Relaxed structures from a DFT study of gaseous W(OH)2; name: dihydroxotungsten

They can include metastable forms and fragments. An ion may have rearranged or come apart. Learned potentials proposed many of the starting structures.

The neutral form of W(OH)2 (2 H, 2 O and 1 W atoms, triplet), relaxed in ωB97X-D3(BJ):
5
pbc="F F F"
W -0.002 -0.002 0.006
O -1.215 -1.159 -0.726
H -1.847 -1.757 -1.116
O 1.214 1.156 0.734
H 1.85 1.762 1.103

The cation of W(OH)2 (2 H, 2 O and 1 W atoms, charge +1, quartet), relaxed in ωB97X-D3(BJ):
5
pbc="F F F"
W -0.002 0.003 0
O -1.203 -1.138 -0.718
H -1.844 -1.749 -1.1
O 1.202 1.14 0.718
H 1.848 1.744 1.101

The anion of W(OH)2 (2 H, 2 O and 1 W atoms, charge -1, quartet), relaxed in ωB97X-D3(BJ):
5
pbc="F F F"
W -0.222 0.176 -0.013
O -1.035 -0.839 -1.501
H -0.451 -1.5 -1.888
O 0.407 1.195 1.561
H 1.301 0.969 1.841
